Relaxed point defects in Ga2SiS (P-4m2)

Each is one defect in a periodic cell, named by the atoms that it adds and removes. Nearby atoms may have rearranged, and its site needn't be the most stable one. Unless it was free, the lattice is the bulk crystal's, which may come from another functional.

One S vacancy (Ga24S11Si12, charge +2), relaxed in r2SCAN:
47
Lattice="8.0518 -4.0259 5.3399 4.0259 8.0518 -5.3399 -4.0259 8.0518 5.3399" pbc="T T T"
Si 4.019 8.02 -5.289
S 6.069 5.895 -2.683
S 2.054 5.983 -2.614
Ga 1.967 8.006 -1.254
Ga 1.958 12.152 -1.264
Ga 2.014 3.939 -1.186
Ga 6.062 3.919 -1.236
Ga 6.041 7.646 -1.1
Si 3.996 8.068 -0.057
Si 4.036 4.036 0.033
Si 8.062 4.009 0.011
Si 0.002 4.05 0.057
Ga -0.424 2.01 1.088
Ga 4.435 2.005 1.106
Ga 7.975 6.038 1.211
Ga 4.036 6.07 1.235
Ga 0.015 10.07 1.222
Ga 4.09 10.076 1.188
Ga 8.182 2.006 1.251
Ga -0.083 6.08 1.257
Ga -0.028 14.05 1.274
S 1.992 6.171 2.647
S 2.044 10.056 2.632
S 6.04 10.079 2.639
S 6.188 2.003 2.681
S 6.014 6.064 2.65
S 9.922 6.058 2.68
S -2.001 10.062 2.679
Ga 6.065 -0.033 4.079
Ga 6.057 4.069 4.067
Ga -2.034 8.112 4.128
Ga 2.018 8.131 4.109
Ga 6.03 8.068 4.09
Ga 6.034 12.061 4.101
Ga 2.012 4.435 4.241
Si 4.043 0.018 5.296
Si -0.033 4.026 5.273
Si 4.049 4.038 5.297
Si 8.033 4.037 5.339
Si 4.036 8.071 5.334
Si 8.029 8.056 5.337
Si -0.013 8.035 5.367
Ga 3.966 2.032 6.541
Ga 0.061 6.014 6.586
Ga 4.063 6.058 6.559
S 5.985 2.065 8.007
S 2.055 6.018 8.007

One S vacancy (Ga24S11Si12, charge -2), loosely relaxed in r2SCAN:
47
Lattice="8.0518 -4.0259 5.3399 4.0259 8.0518 -5.3399 -4.0259 8.0518 5.3399" pbc="T T T"
S 6.034 6.011 -2.812
S 2.013 6.004 -2.629
Ga 5.792 8.307 -1.721
Ga 6.01 4.064 -1.293
Ga 1.991 8.071 -1.219
Ga 2.076 12.004 -1.247
Ga 1.989 3.978 -1.138
Si 4.054 8.083 -0.072
Si 4.048 4.018 0.024
Si 8.015 4.063 -0.025
Si 0.02 7.977 0.062
Si 0.051 3.774 0.25
Ga 7.92 6.138 1.108
Ga 4.087 10.11 1.13
Ga 3.993 6.088 1.174
Ga -0.023 14.02 1.156
Ga 8.049 2.078 1.296
Ga 0.047 5.925 1.271
Ga 0.001 10.013 1.253
Ga 0.267 1.697 1.671
Ga 3.788 2.293 1.727
S 9.97 6.012 2.619
S 2.05 10.111 2.615
S -2.005 6.021 2.684
S 6.002 6.03 2.657
S 2.041 6.089 2.694
S 6.039 10.055 2.656
S 6.132 2.011 2.776
Ga 2.323 3.768 3.681
Ga 6.027 8.036 4.077
Ga 6.021 12.092 4.1
Ga 6.071 4.014 4.179
Ga -2.029 8.063 4.165
Ga 1.948 8.207 4.221
Ga 6.053 -0.077 4.275
Si 3.82 0.101 5.108
Si 0.229 4.002 5.078
Si 4.028 4.067 5.35
Si 8.065 7.967 5.295
Si 8.004 12.054 5.343
Si 4.028 8.119 5.365
Si -0.079 8.29 5.548
Ga 0.076 6.061 6.393
Ga 4.023 2.025 6.521
Ga 4.002 6.077 6.569
S 2.021 6.034 8.006
S 6.022 6.036 8.016

One S vacancy (Ga24S11Si12, charge +1, atomic moments summing to 0.4 μB), relaxed in r2SCAN:
47
Lattice="8.0518 -4.0259 5.3399 4.0259 8.0518 -5.3399 -4.0259 8.0518 5.3399" pbc="T T T"
Si 4.027 8.058 -5.272
S 6.046 5.939 -2.691
S 2.047 6.004 -2.62
Ga 1.957 12.114 -1.262
Ga 2.004 3.961 -1.194
Ga 6.059 3.961 -1.231
Ga 6.02 7.805 -1.216
Ga 1.969 8.044 -1.25
Si 4 8.07 -0.054
Si 4.029 4.038 0.024
Si 8.068 4.013 0.009
Si 0.011 4.006 0.077
Ga 4.369 2.011 1.147
Ga 7.993 6.049 1.199
Ga -0.06 6.062 1.229
Ga 4.032 6.071 1.222
Ga -0.002 10.075 1.233
Ga 4.067 10.075 1.194
Ga -0.027 14.067 1.245
Ga -0.144 2.005 1.306
Ga 8.154 2.006 1.255
S 1.981 6.134 2.645
S 6.01 6.054 2.645
S 2.029 10.063 2.644
S 6.042 10.073 2.64
S 6.165 2.005 2.689
S 9.967 6.057 2.662
Ga 6.076 -0.048 4.12
Ga 6.043 4.062 4.077
Ga 1.983 4.288 4.141
Ga -2.037 8.092 4.131
Ga 2.017 8.104 4.113
Ga 6.024 8.058 4.074
Ga 6.054 12.086 4.114
Si 4.02 0.015 5.279
Si -0.038 4.032 5.287
Si 4.017 4.02 5.278
Si 8.028 4.044 5.341
Si 4.035 8.065 5.334
Si 8.018 8.053 5.332
Si -0.011 8.038 5.365
Ga 3.987 2.02 6.538
Ga 4.029 6.037 6.541
Ga 0.048 6.017 6.584
S 6 2.048 8.006
S 2.045 6.024 8.012
S 6.033 6.031 8.014

One S vacancy (Ga24S11Si12, charge -1, atomic moments summing to 0.5 μB), loosely relaxed in r2SCAN:
47
Lattice="8.0518 -4.0259 5.3399 4.0259 8.0518 -5.3399 -4.0259 8.0518 5.3399" pbc="T T T"
Si 4.008 8.029 -5.305
S 6.056 6.023 -2.749
S 2.033 6.011 -2.628
Ga 5.935 8.315 -1.661
Ga 2.024 12.023 -1.264
Ga 1.997 3.987 -1.177
Ga 6.021 4.008 -1.235
Ga 2.001 8.087 -1.221
Si 4.083 8.099 -0.11
Si 4.021 3.989 0.049
Si 8.036 4.038 0.006
Si 0.012 7.999 0.034
Si 0.051 3.845 0.186
Ga 4.032 6.085 1.146
Ga 7.925 6.104 1.144
Ga -0.008 10.028 1.232
Ga 4.065 10.097 1.153
Ga 0.014 14.033 1.21
Ga 8.061 2.038 1.298
Ga 0.033 5.965 1.253
Ga 0.222 1.814 1.585
Ga 3.793 2.143 1.652
S 9.995 6.024 2.62
S 2.032 10.095 2.628
S 5.997 6.037 2.65
S 2.048 6.093 2.653
S 6.042 10.071 2.655
S 6.123 1.983 2.752
Ga 2.16 3.922 3.833
Ga 6.071 3.993 4.133
Ga 6.027 8.046 4.078
Ga -2.025 8.061 4.144
Ga 6.033 12.107 4.116
Ga 6.067 -0.07 4.241
Ga 1.973 8.174 4.176
Si 3.887 0.062 5.172
Si 0.111 4.018 5.164
Si 4.031 4.042 5.313
Si 8.049 8.004 5.311
Si 4.024 8.096 5.351
Si -0.049 8.217 5.469
Ga 0.038 6.058 6.45
Ga 4.018 2.017 6.526
Ga 3.993 6.059 6.558
S 6.028 2.006 8.01
S 2.016 6.033 8.003
S 6.027 6.024 8.011

One Si vacancy (Ga24S12Si11, charge -4), loosely relaxed in r2SCAN:
47
Lattice="8.0518 -4.0259 5.3399 4.0259 8.0518 -5.3399 -4.0259 8.0518 5.3399" pbc="T T T"
S 6.132 6.046 -2.715
Ga 1.963 4.112 -1.272
Ga 6.076 8.021 -1.29
Ga 6.129 4.075 -1.228
Ga 1.936 8.034 -1.229
Ga 1.995 11.986 -1.245
Si 4.035 4.012 -0.065
Si 8.217 4.008 -0.112
Si 4.015 8.039 -0.06
Si 0 3.985 0.037
Si 8.063 8.014 -0.011
Si 4.04 12.07 0.011
Si 0.014 12.163 0.035
Si -0.035 8.064 0.106
Ga -0.024 1.669 0.848
Ga -0.023 14.495 0.871
Ga 4.039 1.97 1.185
Ga 8.041 2.055 1.191
Ga 4.028 6.015 1.195
Ga 8.07 5.964 1.207
Ga 4.089 10.031 1.234
Ga -0.082 5.981 1.269
Ga -0.074 10.151 1.258
S 6.061 9.893 2.642
S 2.028 10.081 2.646
S 2.141 2.009 2.676
S 6.036 2.056 2.668
S 9.963 2.067 2.657
S 2.034 5.996 2.673
S 6.023 5.971 2.664
S 9.997 5.965 2.682
Ga 6.063 0.023 4.086
Ga 2.051 3.958 4.128
Ga 6.024 4.012 4.149
Ga 6.07 8.025 4.088
Ga 1.937 8.069 4.132
Ga -2.678 8.125 4.614
Ga 6.686 12.161 4.654
Si -0.177 8.056 5.213
Si 4.014 8.067 5.288
Si 4.031 4.026 5.442
Ga 0.065 6.106 6.541
Ga 4.04 1.938 6.618
Ga 4.014 6.109 6.608
S 6.019 1.842 8.032
S 2.041 6.172 7.986
S 5.998 6.207 8.009

One Si vacancy (Ga24S12Si11, charge +2), loosely relaxed in r2SCAN:
47
Lattice="8.0518 -4.0259 5.3399 4.0259 8.0518 -5.3399 -4.0259 8.0518 5.3399" pbc="T T T"
S 2.063 6.091 -2.703
S 6.016 6.081 -2.701
S 2.064 10.033 -2.7
Ga 2.103 4.028 -1.264
Ga 6.09 4.03 -1.265
Ga 6.045 8.039 -1.218
Ga 2.034 8.067 -1.225
Ga 2.004 12.088 -1.244
Si 4.089 4.032 0.026
Si 4.039 8.05 0.023
Si 4.004 12.074 0.003
Si 8.072 4.029 0.108
Ga 0.009 14.203 1.125
Ga 0.052 1.953 1.185
Ga 4.04 6.049 1.248
Ga 4.017 10.068 1.23
Ga 4.044 2.043 1.287
Ga 8.049 1.98 1.278
Ga 0.004 6.032 1.263
Ga 8.069 6.073 1.276
Ga -0.021 10.08 1.272
S 2.013 1.967 2.664
S 6.053 2.003 2.692
S 1.992 6.045 2.666
S 6.046 6.042 2.677
S 2 10.077 2.67
S 6.081 10.083 2.667
Ga 6.04 -0.022 4.09
Ga 1.974 4.034 4.09
Ga 6.028 4.03 4.095
Ga 5.95 8.047 4.072
Ga 1.927 8.057 4.067
Ga 6.001 12.04 4.09
Ga -2.041 8.04 4.177
Si 4.043 -0.007 5.34
Si 8.09 -0.011 5.256
Si 4.005 4.013 5.294
Si 8.046 4.033 5.316
Si 3.945 8.056 5.343
Si 7.993 8.068 5.27
Si -0.018 8.052 5.461
Ga 4.036 2.019 6.541
Ga 4.012 6.015 6.534
Ga -0.001 5.995 6.614
S 5.993 2.034 8.033
S 2.072 5.979 8.04
S 5.982 6.003 8.031

One Si vacancy (Ga24S12Si11, charge -2), loosely relaxed in r2SCAN:
47
Lattice="8.0518 -4.0259 5.3399 4.0259 8.0518 -5.3399 -4.0259 8.0518 5.3399" pbc="T T T"
S 6.213 6.061 -2.701
Ga 6.113 4.126 -1.276
Ga 6.102 7.997 -1.264
Ga 1.995 4.053 -1.215
Ga 1.924 8.083 -1.208
Ga 1.929 12.116 -1.208
Si 4.02 8.034 -0.086
Si 4.081 4.029 -0.043
Si 8.089 4.033 0.001
Si 8.064 8.015 0.044
Si 0.017 3.73 0.099
Si -0.037 8.06 0.106
Si -0.033 12.42 0.091
Ga 0.363 1.255 0.87
Ga -0.391 14.866 0.85
Ga 4.128 1.994 1.215
Ga 4.046 6.039 1.203
Ga 4.025 10.051 1.156
Ga -0.022 10.246 1.234
Ga 7.991 2.029 1.261
Ga -0.074 5.897 1.28
Ga 8.069 6.012 1.315
S 2.179 1.949 2.629
S 2.034 6.003 2.639
S 6.008 9.997 2.612
S 2.036 10.103 2.633
S 6.063 1.983 2.737
S 9.907 2.066 2.697
S 6.011 6.032 2.706
S -2.059 6.071 2.745
S 9.887 6.064 2.788
Ga 2.013 3.963 4.065
Ga 6.029 4.019 4.147
Ga 1.99 8.06 4.053
Ga 6.041 8.09 4.123
Ga 6.069 -0.136 4.16
Ga -2.222 8.275 4.308
Ga 6.231 11.849 4.287
Si -0.014 4.032 5.29
Si -0.01 8.033 5.296
Si 3.991 8.072 5.322
Si 4.002 4.013 5.362
Ga 4.063 1.986 6.59
Ga 0.075 6.031 6.592
Ga 3.993 6.059 6.567
S 6.036 6.133 7.991
S 2.083 5.971 8.052

One Si vacancy (Ga24S12Si11, charge -3, atomic moments summing to 0.5 μB), loosely relaxed in r2SCAN:
47
Lattice="8.0518 -4.0259 5.3399 4.0259 8.0518 -5.3399 -4.0259 8.0518 5.3399" pbc="T T T"
S 6.096 6.033 -2.703
Ga 2.027 4.077 -1.282
Ga 6.072 8.016 -1.277
Ga 6.211 4.059 -1.223
Ga 1.954 8.03 -1.232
Ga 1.977 12.028 -1.249
Si 8.322 4.018 -0.058
Si 4.017 8.042 -0.051
Si 0.036 4.01 0.017
Si 4.095 4.015 -0.05
Si 4.011 12.083 0.021
Si -0.039 8.049 0.072
Ga -0.025 1.789 0.972
Ga -0.031 14.328 0.959
Ga 4.012 1.997 1.21
Ga 8.07 2.031 1.195
Ga 4.045 6.024 1.201
Ga 8.111 6.003 1.213
Ga 4.088 10.036 1.23
Ga -0.082 10.112 1.247
Ga -0.069 5.995 1.262
S 6.052 9.907 2.625
S 2.065 2.014 2.665
S 10.01 2.043 2.658
S 6.049 2.056 2.653
S 2.021 6.017 2.665
S 6.044 5.988 2.651
S 10.037 5.992 2.69
S 2.018 10.087 2.65
Ga 6.088 0.005 4.052
Ga 2.013 3.992 4.123
Ga 6.014 4.02 4.128
Ga 6.014 8.044 4.054
Ga 1.854 8.082 4.108
Ga -2.732 8.054 4.549
Ga 6.854 12.099 4.756
Si 4.06 -0.021 5.305
Si -0.26 8.068 5.269
Si 3.953 8.07 5.267
Si 8.022 8.079 5.349
Si 4.015 4.036 5.41
Ga 4.019 1.956 6.588
Ga 0.027 6.099 6.565
Ga 3.995 6.113 6.585
S 6.008 1.862 8.007
S 2.02 6.188 7.958
S 5.992 6.191 7.986

One Si vacancy (Ga24S12Si11, charge -1, atomic moments summing to 0.5 μB), loosely relaxed in r2SCAN:
47
Lattice="8.0518 -4.0259 5.3399 4.0259 8.0518 -5.3399 -4.0259 8.0518 5.3399" pbc="T T T"
Ga 3.86 6.581 -4.151
S 6.06 6.074 -2.675
S 2.013 10.023 -2.599
Ga 2.074 3.999 -1.185
Ga 6.234 4.062 -1.241
Ga 1.966 8.046 -1.171
Ga 6.098 8.004 -1.2
Ga 1.934 12.11 -1.221
Si 4.165 4.016 0.005
Si 8.35 4.016 -0.045
Si 4.036 8.033 -0.006
Si 3.984 12.096 -0.013
Si 0.04 3.811 0.078
Si -0.041 8.057 0.072
Ga 0.16 1.474 1.187
Ga 4.056 1.991 1.242
Ga 8.079 2.01 1.215
Ga 4.077 6.029 1.244
Ga 4.021 10.068 1.197
Ga -0.058 10.191 1.245
Ga -0.062 5.94 1.274
Ga 8.173 6 1.253
S 6.066 10.016 2.583
S 1.998 10.102 2.639
S 2.118 1.969 2.724
S 6.091 1.983 2.672
S 9.975 2.015 2.75
S 2.003 6.02 2.654
S 6.111 6.013 2.669
Ga 6.116 -0.084 4.08
Ga 1.987 4.018 4.106
Ga 6.033 4.016 4.104
Ga 1.807 8.076 4.07
Ga 5.972 8.092 4.062
Ga 6.599 11.959 4.147
Ga -2.613 8.213 4.204
Si 4.1 -0.045 5.338
Si 4.012 4.023 5.33
Si -0.284 8.069 5.287
Si 3.896 8.082 5.253
Si 7.964 8.28 5.379
Ga 4.058 1.978 6.533
Ga 3.975 6.086 6.502
Ga -0.036 6.07 6.559
S 5.962 2.024 8.042
S 2.043 6.042 7.955
S 5.953 6.138 7.968

One Ga vacancy (Ga23S12Si12, charge -3), relaxed in r2SCAN:
47
Lattice="8.0518 -4.0259 5.3399 4.0259 8.0518 -5.3399 -4.0259 8.0518 5.3399" pbc="T T T"
S 6.099 6.055 -2.741
Ga 6.053 4.068 -1.283
Ga 1.944 8.107 -1.265
Ga 6.096 8.111 -1.31
Ga 1.953 12.007 -1.276
Ga 1.876 4.08 -1.146
Si 4.016 4.023 -0.067
Si 4.029 8.046 -0.103
Si 8.061 4.046 -0.034
Si 8.059 8.013 -0.004
Si -0.015 12.112 0.037
Si -0.023 8.042 0.051
Si -0.001 0.357 0.22
Si 0.014 3.695 0.237
Ga -0.071 5.898 1.059
Ga -0.03 14.257 1.052
Ga 4.08 2.023 1.24
Ga 8.051 2.049 1.236
Ga 4.031 6.04 1.178
Ga 4.05 10.044 1.167
Ga 8.045 6.027 1.287
Ga -0.064 10.078 1.25
S 10.027 2.082 2.64
S 2.058 6.014 2.617
S 2.029 10.057 2.626
S 2.215 2.017 2.653
S 6.079 2.045 2.669
S 5.992 6.032 2.671
S 9.904 6.021 2.7
S 6.02 10.006 2.654
S -2.024 10.08 2.708
Ga 2.059 3.951 4.051
Ga 6.03 4.019 4.116
Ga 2.014 8.007 4.06
Ga 6.031 8.052 4.111
Ga -2.146 8.02 4.209
Ga 6.16 12.098 4.212
Ga 6.161 0.007 4.252
Si 0 4.014 5.261
Si -0.004 8.057 5.294
Si 4.009 8.063 5.349
Si 4.021 4.023 5.375
Ga 0.062 6.029 6.534
Ga 4.02 1.971 6.578
Ga 4.039 6.043 6.602
S 5.995 1.949 7.998
S 2.041 6.035 8.02

One Ga vacancy (Ga23S12Si12, charge -1), relaxed in r2SCAN:
47
Lattice="8.0518 -4.0259 5.3399 4.0259 8.0518 -5.3399 -4.0259 8.0518 5.3399" pbc="T T T"
S 6.046 6.108 -2.71
Ga 6.039 4.056 -1.273
Ga 6.091 8.147 -1.267
Ga 1.993 3.925 -1.206
Ga 1.981 8.094 -1.217
Ga 1.952 12.007 -1.248
Si -0.013 3.439 0.016
Si 4.045 4.003 -0.005
Si 8.041 4.066 -0.005
Si 8.048 8.023 0.046
Si 4.054 8.069 -0.036
Si -0.01 12.234 0.044
Si 0.005 7.889 0.06
Ga 8.063 2.034 1.229
Ga -0.023 5.683 1.236
Ga 4.04 6.041 1.2
Ga 0.026 10.065 1.191
Ga 4.062 10.077 1.22
Ga -0.027 14.437 1.226
Ga 4.102 2.004 1.301
Ga 8.011 6.033 1.329
S 2.189 2.01 2.649
S 2.033 5.969 2.64
S 2.035 10.071 2.641
S 6.125 1.963 2.717
S 10.038 2.031 2.703
S -2.041 6.024 2.722
S 5.999 6.03 2.714
S 9.871 6.016 2.737
S 6.067 10.115 2.702
Ga 1.992 8.023 4.046
Ga 6.037 -0.127 4.132
Ga 2.046 3.924 4.067
Ga 6.05 3.983 4.146
Ga 6.039 8.087 4.124
Ga -2.041 8.172 4.111
Ga 6.044 12.208 4.102
Si 8.037 -3.446 5.347
Si -0.012 3.998 5.263
Si -0.003 8.091 5.299
Si 4 8.072 5.309
Si 4.022 4.008 5.361
Ga -0.055 6.038 6.458
Ga 4.021 6.048 6.528
Ga 4.056 1.998 6.607
S 1.943 6.049 7.897
S 6.078 6.056 7.93

One Ga vacancy (Ga23S12Si12, charge -2, atomic moments summing to 0.5 μB), relaxed in r2SCAN:
47
Lattice="8.0518 -4.0259 5.3399 4.0259 8.0518 -5.3399 -4.0259 8.0518 5.3399" pbc="T T T"
S 6.074 6.08 -2.723
Ga 6.048 4.062 -1.283
Ga 6.093 8.134 -1.286
Ga 1.953 12 -1.258
Ga 1.943 4.012 -1.185
Ga 1.956 8.108 -1.241
Si 4.037 8.06 -0.075
Si 4.034 4.015 -0.043
Si 8.047 4.056 -0.015
Si 8.053 8.019 0.024
Si -0.011 12.163 0.047
Si -0.012 0.388 0.096
Si 0 3.64 0.107
Si -0.014 7.965 0.058
Ga 8.053 2.04 1.233
Ga -0.03 5.814 1.169
Ga 4.034 6.043 1.182
Ga -0.027 10.066 1.216
Ga 4.057 10.06 1.189
Ga -0.029 14.316 1.156
Ga 4.087 2.018 1.262
Ga 8.022 6.031 1.312
S 2.2 2.017 2.649
S 2.049 5.999 2.632
S 2.03 10.068 2.628
S 6.094 2.015 2.69
S 10.034 2.065 2.673
S -2.033 5.992 2.696
S 5.986 6.034 2.693
S 9.885 6.021 2.714
S -2.002 10.079 2.662
S 6.043 10.051 2.673
Ga 2.053 3.938 4.059
Ga 6.036 4.003 4.132
Ga 2.009 8.024 4.051
Ga 6.037 8.066 4.123
Ga 6.089 12.131 4.149
Ga 6.089 -0.056 4.178
Ga -2.085 8.086 4.155
Si -0.004 4.008 5.264
Si 0.002 8.075 5.295
Si 4.006 8.064 5.333
Si 4.02 4.018 5.373
Ga 0.011 6.036 6.499
Ga 4.049 1.985 6.597
Ga 4.03 6.046 6.577
S 1.996 6.041 7.967

One interstitial S atom (Ga24S13Si12, charge -2), loosely relaxed in r2SCAN:
49
Lattice="8.0518 -4.0259 5.3399 4.0259 8.0518 -5.3399 -4.0259 8.0518 5.3399" pbc="T T T"
S 3.013 7.989 -3.263
S 6.209 6.08 -2.652
Ga 1.938 3.76 -1.209
Ga 6.144 4.041 -1.156
Ga 6.041 8.058 -1.194
Ga 2.037 8.245 -1.235
Ga 1.92 12.336 -1.167
Si 4.031 4.011 -0.043
Si 0.052 8.043 -0.033
Si 8.029 8.009 0.046
Si -0.002 3.794 0.138
Si 4.028 8.086 0.07
Si 8.149 4.011 0.177
Si -0.022 12.277 0.162
Ga 0.115 5.949 1.113
Ga 0.104 10.122 1.139
Ga 0.2 1.716 1.194
Ga 4.084 2.012 1.228
Ga 4.013 6.026 1.229
Ga 0.281 14.357 1.179
Ga 4.063 10.102 1.253
Ga 8.018 1.942 1.397
Ga 8.007 6.067 1.4
S 2.123 1.964 2.663
S 5.971 1.956 2.743
S 2.027 6.022 2.652
S 5.964 6.044 2.746
S 2.072 10.091 2.674
S 6.042 10.076 2.698
S 9.558 1.658 3.026
S 9.643 6.4 2.976
Ga -1.76 8.043 3.736
Ga 1.985 3.988 4.07
Ga 6.037 4.008 4.139
Ga 2.06 8.059 4.078
Ga 6.052 -0.072 4.195
Ga 6.053 8.126 4.185
Ga 6.147 12.071 4.212
Si -3.678 8.056 4.905
Si 3.99 4.004 5.333
Si -0.023 4.061 5.318
Si 0.045 8.07 5.275
Si 4.015 8.074 5.351
Ga 4.011 6.033 6.534
Ga 4.013 1.994 6.566
Ga 0.091 6.076 6.551
S 6.147 2.008 7.846
S 6.135 6.018 7.833
S 2.046 6.067 8.019

One interstitial S atom (Ga24S13Si12, charge -1, atomic moments summing to 0.5 μB), loosely relaxed in r2SCAN:
49
Lattice="8.0518 -4.0259 5.3399 4.0259 8.0518 -5.3399 -4.0259 8.0518 5.3399" pbc="T T T"
S 2.958 7.768 -3.287
S 6.221 6.082 -2.642
Ga 2.006 3.732 -1.217
Ga 6.14 4.037 -1.153
Ga 6.064 8.076 -1.188
Ga 2.07 8.189 -1.214
Ga 1.983 12.32 -1.205
Si 4.047 4.02 -0.019
Si 8.06 8.025 0.046
Si 0.058 8.052 -0.043
Si 0.025 3.788 0.063
Si 4.059 8.088 0.08
Si 0.016 12.226 0.089
Si 8.142 3.997 0.167
Ga 0.106 5.951 1.116
Ga 0.131 10.111 1.147
Ga 0.385 14.29 1.125
Ga 4.032 2.016 1.241
Ga 4.025 6.039 1.242
Ga 4.063 10.112 1.252
Ga -0.118 1.797 1.41
Ga 7.996 1.937 1.391
Ga 8.041 6.061 1.359
S -1.924 6.097 2.56
S 2.03 1.973 2.673
S 5.94 1.963 2.726
S 2.03 6.032 2.654
S 6.026 6.055 2.741
S 2.074 10.101 2.675
S 6.058 10.086 2.682
S 9.877 6.382 2.846
S 9.417 1.662 3.152
Ga -1.793 8.133 3.816
Ga 1.996 4.002 4.077
Ga 6.049 4.012 4.125
Ga 2.051 8.068 4.077
Ga 6.056 -0.053 4.161
Ga 6.057 8.131 4.171
Ga 6.089 12.063 4.151
Si 4.007 4.005 5.319
Si -0.001 4.074 5.333
Si 0.041 8.08 5.297
Si 4.018 8.075 5.34
Ga 4.003 6.032 6.513
Ga 4.041 2.008 6.566
Ga 0.098 6.081 6.56
S 6.148 6.04 7.819
S 2.047 6.058 8.007
Si 4.277 4.059 10.299

One interstitial Si atom (Ga24S12Si13, charge +2), loosely relaxed in r2SCAN:
49
Lattice="8.0518 -4.0259 5.3399 4.0259 8.0518 -5.3399 -4.0259 8.0518 5.3399" pbc="T T T"
S 2.058 6.122 -2.66
S 6.059 6.003 -2.647
Ga 2.077 4.073 -1.309
Ga 6.049 3.977 -1.229
Ga 6.082 7.972 -1.219
Ga 2.013 8.012 -1.115
Ga 1.977 12.127 -1.139
Si 8.046 4.037 0.046
Si 8.064 8.036 0.043
Si 4.076 8.077 0.026
Si 4.033 12.07 0.008
Si 0.079 0.041 0.058
Si 0.099 3.947 0.091
Si 4.04 3.996 0.06
Si 0.002 8.024 0.102
Si -0.036 12.106 0.073
Si 1.748 1.969 0.508
Ga -0.744 1.999 1.239
Ga 8.116 2.025 1.267
Ga 0.057 5.998 1.32
Ga 4.019 6.047 1.252
Ga 7.865 6.037 1.275
Ga 0.039 10.07 1.279
Ga 4.095 10.081 1.282
Ga 0.042 14.115 1.308
Ga 4.371 2.02 1.386
S 2.271 2.019 2.724
S 5.982 6.034 2.728
S 2.037 6.079 2.717
S -2.01 10.046 2.698
S 2.052 10.074 2.684
S 6.084 10.103 2.747
S 6.246 1.968 2.828
S 9.758 6.036 2.847
Ga -1.958 7.956 4.008
Ga 2.031 4.102 4.14
Ga 2.005 8.111 4.134
Ga 6.037 12.157 4.127
Ga 6.068 -0.118 4.164
Ga 6.062 4.043 4.189
Ga 6.018 8.072 4.153
Si 4.035 4.021 5.377
Si -0.015 8.111 5.398
Si 4.012 8.069 5.381
Ga 3.992 2.006 6.589
Ga -0.013 6.047 6.567
Ga 4.054 6.043 6.575
S 6.048 1.926 7.987
S 2.033 6.039 8.003

One interstitial Si atom (Ga24S12Si13, charge -2), relaxed in r2SCAN:
49
Lattice="8.0518 -4.0259 5.3399 4.0259 8.0518 -5.3399 -4.0259 8.0518 5.3399" pbc="T T T"
S 6.029 5.724 -2.827
S 2.029 6.047 -2.638
Ga 5.951 7.802 -1.598
Ga 6.064 3.914 -1.352
Ga 1.962 12.079 -1.281
Ga 1.964 8.019 -1.211
Ga 1.998 3.881 -1.076
Si 7.9 8.014 -0.207
Si 4.102 4.041 -0.071
Si 8.053 4.005 -0.07
Si 4.06 8.012 -0.14
Si 11.952 4.04 -0.027
Si -0.034 8.053 0.047
Ga 7.991 6.052 1.119
Ga 4.076 10.021 1.077
Ga 8.192 2.043 1.23
Ga -0.134 5.985 1.186
Ga 4.008 6.053 1.151
Ga -0.097 14.068 1.169
Ga -0.369 1.992 1.319
Ga 4.444 2.154 1.285
Ga 0.022 10.061 1.265
Si 1.721 1.131 1.818
S 5.976 6.038 2.608
S 1.964 6.157 2.588
S 2.047 9.977 2.63
S 5.989 9.955 2.551
S 6.335 2.13 2.726
S 9.78 6.02 2.717
S -1.954 10.101 2.765
S 2.954 2.502 3.036
Ga 6.012 12.006 3.991
Ga 6.001 -0.031 4.085
Ga 6.035 4.115 4.123
Ga 2.099 4.344 4.101
Ga 5.99 7.997 4.053
Ga 1.936 8.036 4.171
Ga -2.045 8.098 4.243
Si 0.027 4.009 5.2
Si 8 8.021 5.308
Si 7.969 -0.087 5.361
Si 4.054 4.122 5.435
Si 4.015 8.073 5.354
Si -0.05 8.154 5.525
Ga 3.956 1.957 6.416
Ga 0.002 5.999 6.5
Ga 4.131 6.096 6.659
S 5.946 1.895 7.937
S 2.041 6.015 7.969

One interstitial Si atom (Ga24S12Si13, charge -4, atomic moments summing to 1.1 μB), relaxed in r2SCAN:
49
Lattice="8.0518 -4.0259 5.3399 4.0259 8.0518 -5.3399 -4.0259 8.0518 5.3399" pbc="T T T"
S 5.89 6.248 -2.582
Ga 2.084 12.001 -1.412
Ga 5.976 4.182 -1.16
Ga 1.935 8.004 -1.229
Ga 6.036 8.278 -1.078
Ga 1.728 4.413 -0.601
Si 0.1 12.344 -0.062
Si 3.939 8.141 0.038
Si 3.959 12.143 0.042
Si 8.022 4.175 0.12
Si 3.989 4.154 0.176
Si 0.025 8.139 0.176
Si 7.966 8.304 0.327
Ga 0.078 14.574 0.937
Ga 0.027 1.194 1.114
Ga 0.804 5.945 1.077
Ga 0.195 10.274 1.188
Ga 3.846 10.136 1.3
Ga 7.982 2.157 1.431
Ga 4.145 6.182 1.394
Ga 7.983 6.183 1.372
Ga 4.041 2.158 1.469
S -1.213 4.993 1.914
S 9.927 5.905 2.686
S -1.502 10.455 2.694
S 2.006 10.194 2.808
S 9.852 2.024 2.863
S 6.007 2.164 2.907
S 2.193 2.256 2.93
S 6.028 6.231 2.862
S 5.576 10.03 2.857
S 2.272 6.223 2.951
Si -1.793 8.588 3.79
Ga 5.961 12.332 4.05
Ga 5.977 4.177 4.332
Si 7.987 -1.204 4.397
Ga 5.93 -0.004 4.372
Ga 5.933 8.146 4.363
Ga 1.984 8.17 4.37
Ga 2.164 4.136 4.477
Si -0.178 8.242 5.421
Si 3.948 8.099 5.699
Si 4.114 4.234 5.893
Ga -0.375 6.127 6.536
Ga 3.732 2.163 7.142
Ga 6.381 3.232 7.155
Ga 3.942 6.263 7.303
S 1.42 6.178 8
Si 4.233 3.412 9.261
